Relaxed surfaces of Ba2ZrO4 (I4/mmm)

Miller indices refer to the conventional cell with roughly a = 4.2 Å, c = 13.6 Å. A slab's termination, or an adsorbate's site, needn't be the most stable one. Unless it was free, the lattice is the bulk crystal's, which may come from another functional.

A (001) slab (6 Ba, 12 O and 3 Zr atoms), relaxed in r2SCAN+rVV10 with the first 7 atoms held:
21
Lattice="4.1827 0 0 0 4.1827 0 0 0 33.4689" pbc="T T F"
O 2.091 2.091 14.618
Ba 0 0 14.753
O 2.091 0 16.734
O 0 2.091 16.734
Zr 2.091 2.091 16.734
Ba 0 0 18.716
O 2.091 2.091 18.851
O 0 0 7.932
Ba 2.091 2.091 8.049
Zr 0 0 9.997
O 2.091 0 9.999
O 0 2.091 9.999
Ba 2.091 2.091 12.01
O 0 0 12.139
O 0 0 21.33
Ba 2.091 2.091 21.459
Zr 0 0 23.472
O 2.091 0 23.47
O 0 2.091 23.47
Ba 2.091 2.091 25.42
O 0 0 25.537
